Relaxed point defects in TiO2 (Pbca)

Each is one defect in a periodic cell, named by the atoms that it adds and removes. Nearby atoms may have rearranged, and its site needn't be the most stable one. Unless it was free, the lattice is the bulk crystal's, which may come from another functional.

One interstitial N atom (NO64Ti32, charge +2, atomic moments summing to 0.8 μB), loosely relaxed in r2SCAN:
97
Lattice="0 9.1885 -5.4542 0 -9.1885 -5.4542 -10.2708 0 -5.4542" pbc="T T T"
O -8.65 0.105 -14.451
Ti -8.429 -1.188 -13.07
Ti -9.558 3.384 -13.102
O -10.091 -2.111 -13.024
O -7.884 2.485 -13.038
O -6.769 -0.065 -12.807
O -8.662 -4.688 -11.731
O -9.339 -0.085 -11.714
O -4.196 -0.084 -11.711
O -8.618 4.54 -11.745
O -5.118 2.43 -11.632
O -7.531 -2.113 -11.522
Ti -5.865 -1.18 -11.454
Ti -7.041 3.554 -11.454
N -4.846 3.578 -10.891
Ti -9.542 -8.039 -10.372
Ti -8.413 -3.419 -10.391
Ti -3.257 -3.351 -10.433
Ti -9.519 1.23 -10.378
O -7.889 -7.076 -10.32
O -10.084 -2.476 -10.305
O -4.964 -2.462 -10.311
O -2.711 2.07 -10.279
O -7.838 2.15 -10.345
Ti -8.437 5.879 -10.348
O -10.124 6.744 -10.298
Ti -4.344 1.031 -10.2
O -6.763 -4.493 -10.113
O -6.069 0.096 -10.085
O -0.925 0.092 -10.084
O -6.873 4.765 -10.023
O -4.15 -4.46 -9.061
O -9.336 -4.504 -9.011
O -3.467 0.025 -8.972
O -8.633 0.122 -9.016
O -9.366 4.714 -8.997
O -5.342 -7.074 -8.87
O -4.188 4.774 -8.9
O -7.52 -2.475 -8.79
O -2.399 -2.472 -8.805
O -5.285 2.112 -8.8
O -0.169 2.118 -8.781
O -7.55 6.775 -8.786
Ti -7.041 -8.022 -8.718
Ti -5.86 -3.384 -8.741
Ti -0.726 -3.409 -8.69
Ti -6.985 1.205 -8.72
Ti -1.805 1.176 -8.659
Ti -5.873 5.799 -8.673
Ti -4.383 -5.841 -7.947
Ti -8.402 -1.158 -7.673
Ti -9.556 3.438 -7.671
O -2.702 -6.642 -7.581
O -4.952 -2.157 -7.562
O -10.088 -2.113 -7.587
Ti -3.255 -1.293 -7.583
O -7.89 2.495 -7.601
O -2.751 2.46 -7.569
Ti -4.419 3.417 -7.61
O -4.965 7.107 -7.567
Ti -3.31 8.104 -7.603
O -6.044 -4.762 -7.458
O -6.756 -0.09 -7.384
O -6.094 4.506 -7.355
O -0.942 4.497 -7.38
O -0.99 -4.678 -7.345
O -1.626 -0.116 -7.328
O -9.327 -0.08 -6.292
O -4.195 -0.114 -6.291
O -3.5 4.509 -6.278
O -3.867 -4.913 -6.059
O -2.393 -2.18 -6.075
O -7.541 -2.098 -6.069
O -5.319 2.473 -6.082
O -0.164 2.498 -6.06
O -2.384 7.103 -6.086
O -0.176 -6.715 -6.049
Ti -1.79 -5.867 -5.963
Ti -5.856 -1.195 -5.978
Ti -0.687 -1.166 -5.964
Ti -7.005 3.404 -5.994
Ti -1.856 3.43 -5.972
Ti -0.704 8.025 -5.998
Ti -4.422 1.151 -4.979
O -4.967 -2.471 -4.839
O -2.772 2.154 -4.83
O -1.697 -4.477 -4.683
Ti -3.228 -3.281 -4.717
O -1.621 4.715 -4.657
O -6.076 0.085 -4.648
O -0.941 0.113 -4.634
O -3.515 0.122 -3.551
O -2.366 -2.422 -3.319
Ti -1.832 1.194 -3.293
O -0.164 2.137 -3.348
Ti -0.649 -3.421 -3.248
O -1.633 -0.047 -1.907

One interstitial N atom (NO64Ti32, charge +4, atomic moments summing to 0.8 μB), loosely relaxed in r2SCAN:
97
Lattice="0 9.1885 -5.4542 0 -9.1885 -5.4542 -10.2708 0 -5.4542" pbc="T T T"
O -8.703 0.119 -14.467
Ti -8.43 -1.141 -13.126
Ti -9.459 3.548 -13.125
O -10.08 -2.136 -12.986
O -7.86 2.506 -13.036
O -6.802 -0.089 -12.831
O -4.266 -0.096 -11.804
O -8.636 -4.693 -11.745
O -9.385 -0.093 -11.737
O -8.668 4.503 -11.686
O -5.353 2.479 -11.56
O -7.549 -2.116 -11.536
Ti -5.865 -1.258 -11.516
Ti -7.026 3.44 -11.438
Ti -4.681 1.172 -10.484
O -2.684 1.79 -10.463
Ti -9.488 -7.934 -10.424
Ti -8.391 -3.408 -10.413
O -7.863 -7.081 -10.342
Ti -3.311 -3.305 -10.34
O -10.104 -2.528 -10.28
O -4.977 -2.449 -10.301
Ti -9.509 1.129 -10.288
O -7.899 2.12 -10.307
Ti -8.408 5.829 -10.334
O -10.099 6.771 -10.28
O -6.76 -4.486 -10.1
O -6.118 0.068 -10.105
O -1.143 0.136 -10.08
O -6.779 4.697 -10.082
N -2.259 0.754 -9.726
O -3.295 0.028 -9.318
O -9.293 -4.476 -9.019
O -4.205 -4.474 -8.998
O -8.648 0.092 -8.983
O -4.216 4.642 -8.994
O -9.336 4.735 -9.003
O -0.054 2.203 -8.879
O -5.32 -7.064 -8.806
O -7.534 -2.458 -8.795
O -2.398 -2.456 -8.792
O -5.285 2.059 -8.797
O -7.523 6.735 -8.798
Ti -6.986 -7.986 -8.712
Ti -5.861 -3.404 -8.687
Ti -0.669 -3.294 -8.731
Ti -7.006 1.187 -8.664
Ti -5.872 5.776 -8.734
Ti -4.429 -5.762 -7.689
Ti -1.23 1.478 -7.682
Ti -9.527 3.421 -7.699
Ti -3.311 8.025 -7.68
O -2.742 -6.702 -7.595
O -10.095 -2.144 -7.597
O -4.951 -2.109 -7.583
Ti -8.361 -1.231 -7.619
O -7.883 2.476 -7.593
O -2.74 2.474 -7.551
Ti -4.458 3.374 -7.629
O -4.979 7.043 -7.585
Ti -3.237 -1.322 -7.487
O -6.083 -4.665 -7.352
O -0.928 -4.653 -7.367
O -6.074 4.477 -7.376
O -1.634 -0.229 -7.301
O -6.783 -0.094 -7.342
O -0.911 4.511 -7.341
O -3.523 -4.756 -6.25
O -4.201 -0.08 -6.314
O -0.336 2.313 -6.259
O -3.516 4.526 -6.256
Ti -1.781 -5.719 -6.156
O -9.406 -0.132 -6.233
Ti -0.691 7.898 -6.193
O -0.164 -6.731 -6.138
O -2.409 -2.198 -6.062
O -7.521 -2.121 -6.07
O -5.312 2.475 -6.079
O -2.418 7.078 -6.08
Ti -5.83 -1.175 -5.957
Ti -6.973 3.454 -5.997
Ti -0.665 -1.255 -5.891
Ti -1.933 3.589 -5.89
Ti -3.337 -3.514 -4.87
Ti -4.426 1.197 -4.927
O -2.755 2.145 -4.853
O -4.962 -2.499 -4.847
O -1.648 -4.592 -4.619
O -6.074 0.092 -4.633
O -0.937 0.057 -4.601
O -1.617 4.747 -4.588
O -3.503 0.093 -3.59
O -2.402 -2.506 -3.352
O -0.186 2.171 -3.432
Ti -0.788 -3.488 -3.325
Ti -1.87 1.196 -3.303
O -1.664 -0.09 -1.919

One interstitial N atom (NO128Ti64, atomic moments summing to 0.8 μB), loosely relaxed in r2SCAN:
193
Lattice="10.2708 -9.1885 0 10.2708 9.1885 0 0 -9.1885 10.9085" pbc="T T T"
Ti 10.986 -7.992 0.514
Ti 6.997 -3.416 0.526
Ti 12.117 -3.385 0.509
Ti 5.839 1.185 0.517
Ti 16.127 1.18 0.527
Ti 6.983 5.799 0.522
O 7.532 -7.072 0.598
O 12.663 -7.059 0.601
O 5.32 -2.477 0.613
O 10.442 -2.461 0.596
O 15.575 -2.457 0.599
Ti 10.988 1.196 0.579
O 7.516 2.126 0.609
O 12.682 2.121 0.61
Ti 12.141 5.804 0.559
O 10.456 6.719 0.608
O 8.646 -4.503 0.818
O 13.775 -4.482 0.807
O 4.194 0.099 0.821
O 9.32 0.115 0.813
O 14.47 0.099 0.816
O 19.608 0.097 0.817
O 8.618 4.714 0.83
O 13.791 4.685 0.836
O 11.908 -9.099 1.889
O 6.083 -4.507 1.919
O 11.214 -4.482 1.896
O 16.338 -4.486 1.902
O 6.756 0.096 1.909
O 11.905 0.103 1.924
O 17.039 0.098 1.907
O 11.204 4.686 1.908
O 10.096 -7.057 2.094
O 2.765 -2.482 2.118
O 7.883 -2.473 2.124
O 13.011 -2.462 2.115
O 18.149 -2.461 2.127
O 4.955 2.128 2.117
O 15.235 2.121 2.124
Ti 8.424 -7.998 2.194
Ti 13.548 -7.996 2.195
Ti 4.456 -3.42 2.209
Ti 9.563 -3.395 2.192
Ti 14.69 -3.391 2.187
Ti 8.404 1.187 2.205
Ti 13.559 1.189 2.211
O 10.097 2.087 2.2
Ti 9.554 5.784 2.203
Ti 10.983 -5.761 3.23
Ti 16.116 -5.769 3.242
Ti 1.877 -1.2 3.217
O 10.454 -11.311 3.331
O 7.528 -6.707 3.317
O 12.656 -6.705 3.321
Ti 5.847 -5.788 3.263
O 5.317 -2.12 3.337
O 10.449 -2.108 3.329
O 15.581 -2.116 3.331
Ti 6.993 -1.183 3.251
Ti 12.133 -1.187 3.271
Ti 17.257 -1.176 3.253
O 7.518 2.484 3.33
O 12.664 2.485 3.336
Ti 10.981 3.417 3.269
O 8.643 -9.277 3.545
O 9.334 -4.678 3.539
O 14.46 -4.675 3.533
O 3.506 -0.093 3.537
O 8.635 -0.093 3.547
O 13.783 -0.093 3.549
O 9.327 4.506 3.545
O 4.203 -4.684 3.556
O 6.064 -9.284 4.632
O 11.221 -9.295 4.565
O 1.631 -4.676 4.641
O 6.771 -4.694 4.643
O 11.888 -4.689 4.646
O 17.032 -4.678 4.631
O 6.073 -0.088 4.631
O 11.209 -0.085 4.64
O 4.941 -6.715 4.843
O 10.085 -6.746 4.76
O 15.231 -6.702 4.839
O 2.749 -2.112 4.842
Ti 9.547 -10.39 4.919
Ti 3.269 -5.769 4.935
Ti 8.411 -5.777 4.921
Ti 18.682 -5.771 4.928
Ti 13.556 -5.749 4.908
O 7.881 -2.117 4.851
O 13.012 -2.119 4.851
O 18.153 -2.111 4.855
Ti 4.429 -1.18 4.93
Ti 9.558 -1.176 4.926
Ti 14.685 -1.196 4.934
O 10.093 2.494 4.872
Ti 11.039 -8.019 5.827
Ti 5.813 -8.007 5.968
Ti 16.115 -7.993 5.97
O 7.488 -7.083 6.017
O 12.682 -7.067 6.023
Ti 1.865 -3.392 5.984
Ti 7.001 -3.405 5.99
Ti 12.115 -3.42 6.009
Ti 17.26 -3.415 5.984
Ti 10.98 1.193 5.985
O 10.452 -11.658 6.052
O 2.386 -7.06 6.065
O 17.793 -7.062 6.055
O 5.321 -2.472 6.057
O 10.444 -2.466 6.056
O 15.589 -2.471 6.065
O 9.395 -9.092 6.275
O 14.469 -9.088 6.269
O 3.507 -4.488 6.276
O 8.657 -4.503 6.266
O 13.78 -4.495 6.273
O 18.915 -4.495 6.27
O 9.329 0.101 6.27
O 14.447 0.091 6.271
O 6.747 -9.105 7.349
O 11.896 -9.06 7.334
N 10.028 -6.779 7.303
O 11.213 -13.676 7.362
O 17.034 -9.089 7.357
O 6.078 -4.497 7.364
O 16.349 -4.501 7.359
O 11.255 -4.4 7.429
O 11.893 0.102 7.37
O 7.879 -11.672 7.574
O 13.018 -11.64 7.575
Ti 8.349 -8.041 7.602
Ti 13.539 -7.978 7.639
O 4.951 -7.066 7.574
O 15.231 -7.062 7.567
O 7.886 -2.475 7.576
O 13.039 -2.445 7.574
O 10.09 2.125 7.579
Ti 9.566 -12.59 7.657
Ti 3.274 -8 7.663
Ti 18.682 -7.999 7.65
Ti 4.425 -3.398 7.658
Ti 9.585 -3.409 7.653
Ti 14.694 -3.406 7.658
O 10.123 -7.508 8.403
Ti 10.981 -14.96 8.703
Ti 6.984 -10.403 8.716
Ti 12.118 -10.336 8.7
Ti 5.853 -5.781 8.704
Ti 16.122 -5.78 8.698
Ti 6.998 -1.182 8.695
Ti 12.132 -1.176 8.71
O 5.292 -11.322 8.805
O 10.45 -11.284 8.777
O 15.583 -11.295 8.781
O 2.387 -6.705 8.786
O 7.526 -6.721 8.78
O 12.679 -6.682 8.785
O 17.8 -6.709 8.781
Ti 11.02 -5.721 8.837
O 10.447 -2.108 8.791
O 9.333 -13.865 8.998
O 8.566 -9.357 9.014
O 3.507 -9.276 9.005
O 13.769 -9.257 8.987
O 4.197 -4.681 8.994
O 9.325 -4.706 9
O 14.48 -4.687 9.002
O 8.642 -0.088 8.996
O 6.765 -13.881 10.09
O 11.899 -13.863 10.083
O 0.937 -9.273 10.084
O 6.064 -9.287 10.09
O 16.346 -9.275 10.083
O 11.194 -9.248 10.094
O 6.756 -4.675 10.091
O 11.949 -4.634 10.091
O 10.095 -15.895 10.292
O 7.874 -11.331 10.312
O 13.007 -11.281 10.292
O 4.955 -6.708 10.299
O 15.241 -6.713 10.305
O 7.883 -2.109 10.301
O 13.011 -2.102 10.317
Ti 8.415 -14.964 10.38
Ti 13.55 -14.951 10.378
Ti 4.424 -10.375 10.393
Ti 14.69 -10.354 10.369
Ti 9.542 -10.344 10.366
Ti 8.401 -5.764 10.405
Ti 13.586 -5.777 10.401
Ti 9.562 -1.178 10.378
O 10.137 -6.543 10.548
